Relaxed structures from a DFT study of the fcc Cu(111) / 3 N atoms per nm² / fcc Cu(111) junction

They can include metastable forms and reference structures, such as a clean host or a free molecule. Learned potentials proposed many of the starting structures, and made any amorphous part.

The stack (Cu120N2), relaxed in r2SCAN under constraints:
122
Lattice="8.7588 0 0 -4.3794 7.5854 0 0 0 32" pbc="T T F"
Cu 2.92 0 6.5
Cu 7.299 0 6.5
Cu 0.73 1.264 6.5
Cu 5.109 1.264 6.5
Cu -1.46 2.528 6.5
Cu 2.92 2.528 6.5
Cu 0.73 3.793 6.5
Cu 5.109 3.793 6.5
Cu -1.46 5.057 6.5
Cu 2.92 5.057 6.5
Cu -3.65 6.321 6.5
Cu 0.73 6.321 6.5
Cu 1.46 0 8.564
Cu 5.839 0 8.564
Cu -0.73 1.264 8.564
Cu 3.65 1.264 8.564
Cu 1.46 2.528 8.564
Cu 5.839 2.528 8.564
Cu -0.73 3.793 8.564
Cu 3.65 3.793 8.564
Cu -2.92 5.057 8.564
Cu 1.46 5.057 8.564
Cu -0.73 6.321 8.564
Cu 3.65 6.321 8.564
Cu 0.01 0.007 10.619
Cu 4.386 0 10.622
Cu 2.2 1.268 10.628
Cu 6.571 1.263 10.619
Cu 0.008 2.529 10.622
Cu 4.383 2.529 10.628
Cu -2.188 3.795 10.619
Cu 2.2 3.79 10.628
Cu 0.01 5.051 10.619
Cu 4.386 5.058 10.622
Cu -2.178 6.326 10.62
Cu 2.201 6.317 10.62
Cu 2.934 0.013 12.696
Cu 7.314 0.001 12.659
Cu 0.758 1.271 12.695
Cu 5.112 1.273 12.694
Cu -1.453 2.529 12.677
Cu 2.934 2.529 12.704
Cu 0.758 3.786 12.695
Cu 5.112 3.785 12.694
Cu 2.934 5.045 12.696
Cu -1.445 5.057 12.659
Cu -3.632 6.328 12.68
Cu 0.747 6.315 12.68
Cu 5.78 0.009 14.726
Cu -0.672 1.321 14.726
Cu -0.672 3.737 14.726
Cu 5.78 5.049 14.726
Cu 3.69 6.256 14.73
Cu -0.689 6.388 14.73
Cu 1.489 0.027 14.796
Cu 3.651 1.286 14.809
Cu 1.496 2.529 14.81
Cu 5.821 2.529 14.797
Cu 3.651 3.773 14.809
Cu 1.489 5.031 14.796
N 7.311 0.004 15.876
N -1.448 5.055 15.876
Cu 4.375 0.027 16.95
Cu 2.213 1.287 16.939
Cu 0.042 2.53 16.949
Cu 4.367 2.529 16.937
Cu 2.213 3.772 16.939
Cu 4.375 5.032 16.95
Cu 0.085 0.01 17.021
Cu 6.535 1.322 17.022
Cu 6.535 3.737 17.022
Cu 0.084 5.049 17.021
Cu 2.174 6.254 17.017
Cu -2.206 6.39 17.017
Cu 2.93 0.014 19.055
Cu 7.308 0.001 19.093
Cu 0.751 1.275 19.056
Cu 5.105 1.272 19.056
Cu -1.443 2.53 19.072
Cu 2.929 2.53 19.05
Cu 0.751 3.785 19.056
Cu 5.105 3.787 19.057
Cu 2.93 5.046 19.055
Cu -1.451 5.058 19.093
Cu -3.643 6.317 19.069
Cu 0.737 6.328 19.069
Cu 0.003 0.007 21.134
Cu 4.379 0.002 21.127
Cu 2.192 1.269 21.134
Cu 6.563 1.264 21.133
Cu 0.001 2.53 21.129
Cu 4.377 2.53 21.133
Cu 2.192 3.791 21.134
Cu 6.563 3.796 21.133
Cu 0.003 5.053 21.134
Cu 4.379 5.058 21.127
Cu -2.186 6.329 21.134
Cu 2.193 6.317 21.134
Cu 1.45 0.002 23.188
Cu 5.83 0.002 23.188
Cu 3.64 1.266 23.188
Cu 8.019 1.266 23.188
Cu 1.45 2.53 23.188
Cu 5.83 2.53 23.188
Cu -0.739 3.794 23.188
Cu 3.64 3.794 23.188
Cu 1.45 5.059 23.188
Cu 5.83 5.059 23.188
Cu -0.739 6.323 23.188
Cu 3.64 6.323 23.188
Cu 2.91 0.002 25.253
Cu 7.289 0.002 25.253
Cu 0.72 1.266 25.253
Cu 5.1 1.266 25.253
Cu 2.91 2.53 25.253
Cu 7.289 2.53 25.253
Cu 0.72 3.794 25.253
Cu 5.1 3.794 25.253
Cu -1.469 5.059 25.253
Cu 2.91 5.059 25.253
Cu 0.72 6.323 25.253
Cu 5.1 6.323 25.253

The stack (Cu120N2), relaxed in r2SCAN under constraints:
122
Lattice="8.7588 0 0 -4.3794 7.5854 0 0 0 32" pbc="T T F"
Cu 2.92 0 6.5
Cu 7.299 0 6.5
Cu 0.73 1.264 6.5
Cu 5.109 1.264 6.5
Cu -1.46 2.528 6.5
Cu 2.92 2.528 6.5
Cu 0.73 3.793 6.5
Cu 5.109 3.793 6.5
Cu -1.46 5.057 6.5
Cu 2.92 5.057 6.5
Cu -3.65 6.321 6.5
Cu 0.73 6.321 6.5
Cu 1.46 0 8.564
Cu 5.839 0 8.564
Cu -0.73 1.264 8.564
Cu 3.65 1.264 8.564
Cu 1.46 2.528 8.564
Cu 5.839 2.528 8.564
Cu -0.73 3.793 8.564
Cu 3.65 3.793 8.564
Cu -2.92 5.057 8.564
Cu 1.46 5.057 8.564
Cu -0.73 6.321 8.564
Cu 3.65 6.321 8.564
Cu 0.012 0.003 10.628
Cu 2.202 1.268 10.62
Cu 6.581 1.261 10.612
Cu 0.018 2.527 10.622
Cu 4.385 2.532 10.617
Cu -2.182 3.795 10.618
Cu 2.203 3.799 10.625
Cu 0.005 5.054 10.62
Cu 4.382 5.069 10.627
Cu -2.188 6.321 10.625
Cu 2.195 6.32 10.628
Cu 0.005 7.576 10.619
Cu 0.762 1.263 12.698
Cu 5.121 1.258 12.652
Cu -1.437 2.529 12.656
Cu 2.928 2.543 12.69
Cu 0.755 3.798 12.685
Cu 5.111 3.815 12.677
Cu -1.452 5.071 12.689
Cu 2.933 5.063 12.708
Cu -3.636 6.326 12.708
Cu 0.739 6.306 12.695
Cu -1.453 7.578 12.683
Cu 2.943 7.575 12.69
Cu -0.655 1.197 14.736
Cu 3.575 1.27 14.709
Cu 5.819 2.583 14.677
Cu -0.675 3.872 14.712
Cu 1.505 7.499 14.732
Cu 1.489 2.539 14.798
Cu 3.649 3.821 14.795
Cu 1.49 5.045 14.801
Cu -2.92 5.083 14.797
Cu -0.73 6.316 14.798
Cu 3.676 6.303 14.805
Cu -2.902 7.567 14.802
N 5.055 1.193 15.897
N -1.354 2.559 15.901
Cu 2.224 1.227 16.933
Cu 2.226 3.788 16.924
Cu 0.036 5.019 16.931
Cu 4.393 5.057 16.926
Cu -2.182 6.301 16.925
Cu 2.229 6.26 16.933
Cu -4.324 7.532 16.935
Cu 0.15 2.493 17.042
Cu 4.351 2.581 17.018
Cu -2.202 3.859 17.02
Cu -0.023 7.449 17.04
Cu 6.646 1.16 17.093
Cu 1.529 2.504 19.045
Cu 3.68 3.788 19.04
Cu -2.909 5.042 19.043
Cu 1.478 5.025 19.023
Cu -0.72 6.263 19.046
Cu 3.669 6.314 19.025
Cu -2.878 7.567 19.024
Cu -0.676 1.226 19.086
Cu 3.687 1.232 19.07
Cu 5.866 2.509 19.092
Cu -0.697 3.758 19.07
Cu 1.49 7.534 19.087
Cu 0.766 1.239 21.119
Cu 5.134 1.233 21.132
Cu -1.434 2.498 21.132
Cu 2.951 2.506 21.117
Cu 0.759 3.764 21.111
Cu 5.129 3.771 21.128
Cu -1.444 5.025 21.118
Cu 2.94 5.036 21.098
Cu -3.629 6.301 21.099
Cu 0.746 6.284 21.119
Cu -1.437 7.553 21.112
Cu 2.944 7.557 21.132
Cu 2.204 1.237 23.176
Cu 6.584 1.237 23.176
Cu 0.014 2.501 23.176
Cu 4.394 2.501 23.176
Cu 2.204 3.766 23.176
Cu 6.584 3.766 23.176
Cu 0.014 5.03 23.176
Cu 4.394 5.03 23.176
Cu -2.175 6.294 23.176
Cu 2.204 6.294 23.176
Cu 0.014 7.558 23.176
Cu 4.394 7.558 23.176
Cu 3.664 1.237 25.24
Cu 8.043 1.237 25.24
Cu 1.474 2.501 25.24
Cu 5.854 2.501 25.24
Cu -0.716 3.766 25.24
Cu 3.664 3.766 25.24
Cu 1.474 5.03 25.24
Cu 5.854 5.03 25.24
Cu -0.716 6.294 25.24
Cu 3.664 6.294 25.24
Cu -2.905 7.558 25.24
Cu 1.474 7.558 25.24

The stack (Cu120N2), relaxed in r2SCAN under constraints:
122
Lattice="8.7588 0 0 -4.3794 7.5854 0 0 0 32" pbc="T T F"
Cu 2.92 0 6.5
Cu 7.299 0 6.5
Cu 0.73 1.264 6.5
Cu 5.109 1.264 6.5
Cu -1.46 2.528 6.5
Cu 2.92 2.528 6.5
Cu 0.73 3.793 6.5
Cu 5.109 3.793 6.5
Cu -1.46 5.057 6.5
Cu 2.92 5.057 6.5
Cu -3.65 6.321 6.5
Cu 0.73 6.321 6.5
Cu 1.46 0 8.564
Cu 5.839 0 8.564
Cu -0.73 1.264 8.564
Cu 3.65 1.264 8.564
Cu 1.46 2.528 8.564
Cu 5.839 2.528 8.564
Cu -0.73 3.793 8.564
Cu 3.65 3.793 8.564
Cu -2.92 5.057 8.564
Cu 1.46 5.057 8.564
Cu -0.73 6.321 8.564
Cu 3.65 6.321 8.564
Cu 4.384 0.003 10.616
Cu 2.202 1.27 10.626
Cu 6.575 1.266 10.618
Cu 0.003 2.525 10.62
Cu 4.38 2.542 10.627
Cu 2.193 3.791 10.629
Cu 6.568 3.792 10.625
Cu 0.003 5.046 10.619
Cu 4.39 5.06 10.629
Cu -2.178 6.324 10.621
Cu 2.199 6.318 10.612
Cu -4.362 7.584 10.622
Cu 0.737 6.312 12.649
Cu 2.924 0.015 12.69
Cu 7.321 0 12.653
Cu 0.754 1.268 12.685
Cu 5.106 1.288 12.674
Cu -1.456 2.543 12.689
Cu 2.929 2.534 12.711
Cu 0.734 3.775 12.696
Cu 5.119 3.797 12.711
Cu -1.458 5.047 12.683
Cu 2.94 5.045 12.689
Cu -3.618 6.319 12.7
Cu 5.81 0.057 14.664
Cu -0.674 1.352 14.709
Cu 1.507 4.963 14.731
Cu 3.722 6.244 14.735
Cu -0.821 6.325 14.707
Cu 1.479 0.009 14.805
Cu 3.642 1.289 14.802
Cu 1.488 2.515 14.81
Cu 5.836 2.553 14.803
Cu -0.733 3.79 14.806
Cu 3.674 3.767 14.813
Cu 5.85 5.032 14.81
N 7.394 0.032 15.874
N 0.671 6.252 15.872
Cu 2.215 1.252 16.936
Cu 0.039 2.495 16.94
Cu 4.391 2.517 16.933
Cu 2.229 3.732 16.943
Cu 6.577 3.77 16.936
Cu 4.423 4.996 16.944
Cu -2.173 6.275 16.941
Cu 4.343 0.04 17.011
Cu 6.558 1.321 17.015
Cu -0.019 4.932 17.037
Cu -4.252 7.545 17.039
Cu 2.255 6.227 17.082
Cu -1.428 2.509 19.05
Cu 2.946 2.487 19.035
Cu 5.136 3.75 19.035
Cu -1.455 7.551 19.046
Cu 0.764 1.237 19.063
Cu 5.125 1.24 19.057
Cu 0.763 3.742 19.057
Cu -1.448 5.016 19.061
Cu 2.959 4.996 19.072
Cu -3.618 6.269 19.056
Cu 0.745 6.285 19.093
Cu 2.949 7.557 19.097
Cu -0.696 1.238 21.127
Cu 3.675 1.224 21.117
Cu 1.497 2.493 21.121
Cu 5.873 2.493 21.117
Cu 3.686 3.743 21.119
Cu -0.696 3.76 21.126
Cu -2.895 5.014 21.12
Cu 1.491 5.018 21.128
Cu -0.711 6.286 21.124
Cu 3.682 6.281 21.13
Cu -2.894 7.545 21.125
Cu 1.487 7.552 21.134
Cu 2.227 1.227 23.182
Cu 6.606 1.227 23.182
Cu 0.037 2.492 23.182
Cu 4.417 2.492 23.182
Cu -2.153 3.756 23.182
Cu 2.227 3.756 23.182
Cu 0.037 5.02 23.182
Cu 4.417 5.02 23.182
Cu -2.153 6.284 23.182
Cu 2.227 6.284 23.182
Cu -4.342 7.549 23.182
Cu 0.037 7.549 23.182
Cu 0.767 1.227 25.246
Cu 5.146 1.227 25.246
Cu -1.423 2.492 25.246
Cu 2.957 2.492 25.246
Cu 0.767 3.756 25.246
Cu 5.146 3.756 25.246
Cu -1.423 5.02 25.246
Cu 2.957 5.02 25.246
Cu -3.612 6.284 25.246
Cu 0.767 6.284 25.246
Cu -1.423 7.549 25.246
Cu 2.957 7.549 25.246

The stack (Cu120N2), relaxed in r2SCAN under constraints:
122
Lattice="8.7588 0 0 -4.3794 7.5854 0 0 0 32" pbc="T T F"
Cu 2.92 0 6.5
Cu 7.299 0 6.5
Cu 0.73 1.264 6.5
Cu 5.109 1.264 6.5
Cu -1.46 2.528 6.5
Cu 2.92 2.528 6.5
Cu 0.73 3.793 6.5
Cu 5.109 3.793 6.5
Cu -1.46 5.057 6.5
Cu 2.92 5.057 6.5
Cu -3.65 6.321 6.5
Cu 0.73 6.321 6.5
Cu 1.46 0 8.564
Cu 5.839 0 8.564
Cu -0.73 1.264 8.564
Cu 3.65 1.264 8.564
Cu 1.46 2.528 8.564
Cu 5.839 2.528 8.564
Cu -0.73 3.793 8.564
Cu 3.65 3.793 8.564
Cu -2.92 5.057 8.564
Cu 1.46 5.057 8.564
Cu -0.73 6.321 8.564
Cu 3.65 6.321 8.564
Cu 0.009 0.005 10.612
Cu 2.196 1.261 10.621
Cu 6.58 1.27 10.639
Cu 0.01 2.535 10.638
Cu 4.386 2.521 10.62
Cu -2.176 3.792 10.607
Cu 2.201 3.789 10.626
Cu 0.023 5.059 10.62
Cu 4.394 5.054 10.608
Cu -2.175 6.319 10.609
Cu 2.209 6.326 10.622
Cu 0.018 7.584 10.626
Cu 7.323 0.02 12.696
Cu 0.735 1.275 12.694
Cu 5.122 1.261 12.71
Cu -1.446 2.547 12.707
Cu 2.925 2.502 12.691
Cu 0.763 3.801 12.709
Cu 5.134 3.772 12.655
Cu -1.416 5.046 12.656
Cu 2.949 5.053 12.668
Cu -3.63 6.329 12.651
Cu 0.787 6.324 12.692
Cu -1.434 7.58 12.668
Cu 1.446 0.092 14.717
Cu 3.626 3.694 14.698
Cu -2.852 4.986 14.659
Cu -0.595 6.315 14.697
Cu 3.616 6.397 14.721
Cu 5.868 0.022 14.805
Cu -0.719 1.289 14.802
Cu 3.683 1.26 14.797
Cu 1.465 2.538 14.803
Cu 5.876 2.498 14.795
Cu -0.683 3.767 14.794
Cu 1.483 5.049 14.795
N 4.314 5.018 15.864
N -2.091 6.388 15.859
Cu 7.288 0.056 16.93
Cu 0.728 1.323 16.929
Cu 5.139 1.284 16.922
Cu -1.435 2.533 16.922
Cu 2.921 2.561 16.927
Cu 0.737 3.8 16.92
Cu 0.743 6.359 16.928
Cu 2.979 0.126 17.02
Cu 5.158 3.729 17.003
Cu -1.391 5.01 17
Cu 2.82 5.092 17.025
Cu -3.683 6.42 17.059
Cu 5.84 0.022 19.021
Cu -0.712 1.278 19.024
Cu 3.673 1.317 19.035
Cu 5.864 2.547 19.033
Cu 1.478 2.561 19.021
Cu -0.72 3.804 19.03
Cu 1.439 5.084 19.034
Cu 1.466 0.047 19.065
Cu 3.656 3.827 19.059
Cu -2.909 5.08 19.07
Cu -0.726 6.354 19.057
Cu 3.641 6.36 19.065
Cu 2.917 0.034 21.109
Cu 7.287 0.033 21.111
Cu 0.726 1.302 21.111
Cu 5.108 1.292 21.104
Cu -1.459 2.549 21.103
Cu 2.916 2.556 21.11
Cu 0.723 3.818 21.105
Cu 5.105 3.814 21.112
Cu -1.458 5.082 21.111
Cu 2.908 5.087 21.109
Cu -3.654 6.349 21.11
Cu 0.727 6.35 21.11
Cu 4.361 0.027 23.163
Cu 8.741 0.027 23.163
Cu 2.172 1.292 23.163
Cu 6.551 1.292 23.163
Cu -0.018 2.556 23.163
Cu 4.361 2.556 23.163
Cu 2.172 3.82 23.163
Cu 6.551 3.82 23.163
Cu -0.018 5.084 23.163
Cu 4.361 5.084 23.163
Cu -2.208 6.349 23.163
Cu 2.172 6.349 23.163
Cu 1.442 0.027 25.228
Cu 5.821 0.027 25.228
Cu 3.631 1.292 25.228
Cu 8.011 1.292 25.228
Cu 1.442 2.556 25.228
Cu 5.821 2.556 25.228
Cu -0.748 3.82 25.228
Cu 3.631 3.82 25.228
Cu 1.442 5.084 25.228
Cu 5.821 5.084 25.228
Cu -0.748 6.349 25.228
Cu 3.631 6.349 25.228

The stack (Cu120N2), relaxed in r2SCAN under constraints:
122
Lattice="8.7588 0 0 -4.3794 7.5854 0 0 0 32" pbc="T T F"
Cu 2.92 0 6.5
Cu 7.299 0 6.5
Cu 0.73 1.264 6.5
Cu 5.109 1.264 6.5
Cu -1.46 2.528 6.5
Cu 2.92 2.528 6.5
Cu 0.73 3.793 6.5
Cu 5.109 3.793 6.5
Cu -1.46 5.057 6.5
Cu 2.92 5.057 6.5
Cu -3.65 6.321 6.5
Cu 0.73 6.321 6.5
Cu 1.46 0 8.564
Cu 5.839 0 8.564
Cu -0.73 1.264 8.564
Cu 3.65 1.264 8.564
Cu 1.46 2.528 8.564
Cu 5.839 2.528 8.564
Cu -0.73 3.793 8.564
Cu 3.65 3.793 8.564
Cu -2.92 5.057 8.564
Cu 1.46 5.057 8.564
Cu -0.73 6.321 8.564
Cu 3.65 6.321 8.564
Cu 0.015 0.004 10.617
Cu 4.38 0.004 10.616
Cu 2.194 1.261 10.623
Cu 6.58 1.27 10.618
Cu 0.005 2.527 10.618
Cu 4.384 2.531 10.619
Cu -2.185 3.797 10.623
Cu 2.201 3.788 10.618
Cu 0.001 5.054 10.616
Cu 4.394 5.054 10.617
Cu -2.192 6.322 10.624
Cu 2.196 6.322 10.617
Cu 7.327 0.01 12.661
Cu 0.74 1.276 12.708
Cu 5.125 1.264 12.669
Cu 2.943 2.506 12.694
Cu -1.436 2.553 12.693
Cu 0.746 3.795 12.669
Cu 5.119 3.783 12.708
Cu 2.948 5.049 12.662
Cu -1.467 5.066 12.694
Cu 0.735 6.322 12.655
Cu 5.103 6.322 12.706
Cu -1.467 7.579 12.694
Cu 4.29 0.014 14.726
Cu 6.632 1.36 14.707
Cu 2.252 3.701 14.708
Cu -0.089 5.046 14.726
Cu 2.283 6.323 14.666
Cu 0.042 0.007 14.801
Cu 2.181 1.252 14.806
Cu 0.013 2.523 14.802
Cu 4.392 2.538 14.802
Cu -2.199 3.809 14.806
Cu 4.421 5.053 14.801
Cu -2.208 6.323 14.805
N 5.831 0.093 15.867
N 1.452 4.968 15.867
Cu 2.862 0.008 16.933
Cu 0.723 1.252 16.928
Cu 2.891 2.523 16.932
Cu 7.27 2.538 16.932
Cu 5.102 3.809 16.928
Cu -1.517 5.054 16.932
Cu -3.647 6.323 16.929
Cu 7.373 0.015 17.008
Cu 5.031 1.36 17.026
Cu 0.651 3.701 17.026
Cu 2.993 5.047 17.008
Cu 0.62 6.323 17.067
Cu 2.164 1.278 19.026
Cu -0.04 2.507 19.04
Cu 4.34 2.555 19.04
Cu 6.543 3.785 19.026
Cu 4.371 5.067 19.039
Cu -2.199 6.324 19.027
Cu 4.371 7.58 19.039
Cu 4.335 0.012 19.072
Cu 6.537 1.265 19.064
Cu 2.158 3.797 19.064
Cu -0.044 5.05 19.072
Cu 2.169 6.324 19.078
Cu 2.889 0.007 21.116
Cu 7.283 0.007 21.118
Cu 0.71 1.264 21.111
Cu 5.082 1.273 21.116
Cu 2.899 2.53 21.115
Cu 7.279 2.534 21.115
Cu 0.703 3.791 21.116
Cu 5.089 3.8 21.111
Cu -1.491 5.057 21.116
Cu 2.903 5.057 21.118
Cu 0.708 6.324 21.117
Cu 5.096 6.325 21.109
Cu 1.444 0.004 23.169
Cu 5.824 0.004 23.169
Cu 3.634 1.268 23.169
Cu 8.013 1.268 23.169
Cu 1.444 2.532 23.169
Cu 5.824 2.532 23.169
Cu -0.745 3.797 23.169
Cu 3.634 3.797 23.169
Cu 1.444 5.061 23.169
Cu 5.824 5.061 23.169
Cu -0.745 6.325 23.169
Cu 3.634 6.325 23.169
Cu 4.364 0.004 25.234
Cu 8.743 0.004 25.234
Cu 2.174 1.268 25.234
Cu 6.554 1.268 25.234
Cu -0.016 2.532 25.234
Cu 4.364 2.532 25.234
Cu 2.174 3.797 25.234
Cu 6.554 3.797 25.234
Cu -0.016 5.061 25.234
Cu 4.364 5.061 25.234
Cu -2.205 6.325 25.234
Cu 2.174 6.325 25.234

The stack (Cu119N2), relaxed in r2SCAN under constraints:
121
Lattice="8.7588 0 0 -4.3794 7.5854 0 0 0 32" pbc="T T F"
Cu 2.92 0 6.5
Cu 7.299 0 6.5
Cu 0.73 1.264 6.5
Cu 5.109 1.264 6.5
Cu -1.46 2.528 6.5
Cu 2.92 2.528 6.5
Cu 0.73 3.793 6.5
Cu 5.109 3.793 6.5
Cu -1.46 5.057 6.5
Cu 2.92 5.057 6.5
Cu -3.65 6.321 6.5
Cu 0.73 6.321 6.5
Cu 1.46 0 8.564
Cu 5.839 0 8.564
Cu -0.73 1.264 8.564
Cu 3.65 1.264 8.564
Cu 1.46 2.528 8.564
Cu 5.839 2.528 8.564
Cu -0.73 3.793 8.564
Cu 3.65 3.793 8.564
Cu -2.92 5.057 8.564
Cu 1.46 5.057 8.564
Cu -0.73 6.321 8.564
Cu 3.65 6.321 8.564
Cu 4.384 0.002 10.614
Cu 2.2 1.264 10.615
Cu 6.582 1.264 10.628
Cu 0.008 2.53 10.618
Cu 4.384 2.527 10.614
Cu -2.187 3.792 10.626
Cu 2.193 3.799 10.622
Cu 0.005 5.063 10.63
Cu 4.385 5.051 10.63
Cu -2.187 6.315 10.622
Cu 2.192 6.323 10.626
Cu -4.372 7.585 10.618
Cu 7.339 0.002 12.691
Cu 0.737 1.265 12.672
Cu 5.14 1.265 12.667
Cu -1.419 2.527 12.691
Cu 2.931 2.539 12.671
Cu 0.729 3.8 12.686
Cu 5.117 3.783 12.696
Cu -1.461 5.052 12.697
Cu 2.918 5.063 12.697
Cu 0.737 6.332 12.696
Cu 5.108 6.315 12.686
Cu -1.448 7.576 12.671
Cu 3.725 1.265 14.693
Cu 1.396 2.607 14.704
Cu 5.871 2.581 14.719
Cu -2.983 7.509 14.704
Cu 1.492 7.535 14.719
Cu -0.722 3.828 14.78
Cu 3.668 3.809 14.78
Cu -2.917 5.054 14.784
Cu 1.463 5.062 14.784
Cu -0.712 6.306 14.781
Cu 3.658 6.288 14.78
N 2.147 1.265 15.819
N 6.674 1.266 15.814
Cu -1.376 2.601 16.949
Cu 0.773 3.827 16.909
Cu 5.152 3.816 16.906
Cu -1.411 5.058 16.902
Cu 2.968 5.059 16.902
Cu -3.607 6.29 16.909
Cu 0.772 6.3 16.906
Cu 3.004 7.516 16.949
Cu 5.117 1.266 16.98
Cu 2.986 2.598 16.96
Cu -1.393 7.518 16.96
Cu 0.702 1.266 17.056
Cu -0.71 1.266 19.041
Cu 3.681 1.266 19.021
Cu 1.495 2.547 19.038
Cu 5.869 2.54 19.021
Cu -0.68 3.795 19
Cu 3.7 3.796 18.998
Cu -2.861 5.056 18.996
Cu 1.518 5.061 18.996
Cu -0.679 6.322 18.998
Cu 3.699 6.323 19
Cu -2.885 7.57 19.038
Cu 1.49 7.577 19.021
Cu 0.047 0.001 21.09
Cu 4.426 0.001 21.084
Cu 2.237 1.266 21.083
Cu 6.611 1.266 21.083
Cu 0.047 2.531 21.09
Cu 4.426 2.532 21.084
Cu -2.137 3.795 21.073
Cu 2.245 3.799 21.077
Cu 0.053 5.058 21.063
Cu 4.432 5.059 21.063
Cu -2.135 6.319 21.077
Cu 2.243 6.323 21.073
Cu 2.974 0.002 23.136
Cu 7.354 0.002 23.136
Cu 0.784 1.266 23.136
Cu 5.164 1.266 23.136
Cu -1.405 2.531 23.136
Cu 2.974 2.531 23.136
Cu 0.784 3.795 23.136
Cu 5.164 3.795 23.136
Cu -1.405 5.059 23.136
Cu 2.974 5.059 23.136
Cu -3.595 6.323 23.136
Cu 0.784 6.323 23.136
Cu 1.514 0.002 25.201
Cu 5.894 0.002 25.201
Cu -0.675 1.266 25.201
Cu 3.704 1.266 25.201
Cu 1.514 2.531 25.201
Cu 5.894 2.531 25.201
Cu -0.675 3.795 25.201
Cu 3.704 3.795 25.201
Cu -2.865 5.059 25.201
Cu 1.514 5.059 25.201
Cu -0.675 6.323 25.201
Cu 3.704 6.323 25.201

The stack (Cu118N2), relaxed in r2SCAN under constraints:
120
Lattice="8.7588 0 0 -4.3794 7.5854 0 0 0 32" pbc="T T F"
Cu 2.92 0 6.5
Cu 7.299 0 6.5
Cu 0.73 1.264 6.5
Cu 5.109 1.264 6.5
Cu -1.46 2.528 6.5
Cu 2.92 2.528 6.5
Cu 0.73 3.793 6.5
Cu 5.109 3.793 6.5
Cu -1.46 5.057 6.5
Cu 2.92 5.057 6.5
Cu -3.65 6.321 6.5
Cu 0.73 6.321 6.5
Cu 1.46 0 8.564
Cu 5.839 0 8.564
Cu -0.73 1.264 8.564
Cu 3.65 1.264 8.564
Cu 1.46 2.528 8.564
Cu 5.839 2.528 8.564
Cu -0.73 3.793 8.564
Cu 3.65 3.793 8.564
Cu -2.92 5.057 8.564
Cu 1.46 5.057 8.564
Cu -0.73 6.321 8.564
Cu 3.65 6.321 8.564
Cu 0.008 0.004 10.635
Cu 4.382 0.004 10.618
Cu 2.191 1.269 10.62
Cu 6.574 1.265 10.619
Cu 0.004 2.526 10.62
Cu 4.381 2.534 10.621
Cu -2.186 3.792 10.626
Cu 2.193 3.796 10.622
Cu 0.002 5.056 10.619
Cu 4.386 5.061 10.626
Cu -2.189 6.321 10.628
Cu 2.195 6.323 10.616
Cu 2.925 0.003 12.685
Cu 7.308 0.005 12.683
Cu 0.75 1.276 12.71
Cu 5.121 1.275 12.67
Cu -1.449 2.527 12.686
Cu 2.928 2.527 12.688
Cu 0.73 3.785 12.685
Cu 5.125 3.8 12.701
Cu -1.454 5.057 12.687
Cu 2.928 5.061 12.682
Cu -3.637 6.324 12.706
Cu 0.73 6.322 12.666
Cu 3.688 1.232 14.727
Cu 3.694 3.817 14.727
Cu 1.422 5.092 14.701
Cu 3.643 6.327 14.737
Cu 1.455 7.571 14.717
Cu 1.476 0.001 14.769
Cu -0.708 1.268 14.752
Cu 5.863 2.511 14.76
Cu 1.464 2.566 14.795
Cu -0.741 3.797 14.76
Cu 5.83 5.062 14.786
Cu -0.735 6.309 14.761
N 2.684 3.212 16.276
Cu 6.544 1.165 16.811
Cu 4.419 2.535 16.848
Cu 6.57 3.754 16.833
Cu 0.005 5.025 16.833
Cu 2.647 5.04 16.846
Cu -2.185 6.297 16.836
Cu -4.331 7.517 16.812
Cu -0.035 7.552 16.81
Cu 2.167 1.309 16.858
Cu -0.035 2.498 16.851
N 2.7 6.874 17.404
Cu -0.704 1.232 18.938
Cu 3.662 1.19 18.916
Cu 5.837 2.465 18.906
Cu -0.749 3.732 18.908
Cu 3.626 3.713 18.934
Cu 5.816 4.984 18.888
Cu -0.753 6.244 18.905
Cu -2.903 7.53 18.908
Cu 1.445 7.466 18.872
Cu 1.443 2.47 18.952
Cu 1.405 4.95 18.978
Cu 3.677 6.225 18.955
Cu 2.195 1.193 20.986
Cu 6.567 1.187 20.969
Cu -0.01 2.463 20.995
Cu 4.38 2.452 20.983
Cu 2.193 3.722 21
Cu 6.563 3.718 20.982
Cu -0.016 4.99 20.998
Cu 4.382 4.986 20.979
Cu -2.2 6.248 20.977
Cu 2.189 6.251 20.991
Cu 0.011 7.508 20.961
Cu 4.387 7.518 20.989
Cu 0.739 1.196 23.041
Cu 5.118 1.196 23.041
Cu 2.929 2.46 23.041
Cu 7.308 2.46 23.041
Cu 0.739 3.724 23.041
Cu 5.118 3.724 23.041
Cu -1.451 4.988 23.041
Cu 2.929 4.988 23.041
Cu 0.739 6.252 23.041
Cu 5.118 6.252 23.041
Cu -1.451 7.517 23.041
Cu 2.929 7.517 23.041
Cu 3.659 1.196 25.105
Cu 8.038 1.196 25.105
Cu 1.469 2.46 25.105
Cu 5.848 2.46 25.105
Cu -0.721 3.724 25.105
Cu 3.659 3.724 25.105
Cu 1.469 4.988 25.105
Cu 5.848 4.988 25.105
Cu -0.721 6.252 25.105
Cu 3.659 6.252 25.105
Cu -2.911 7.517 25.105
Cu 1.469 7.517 25.105
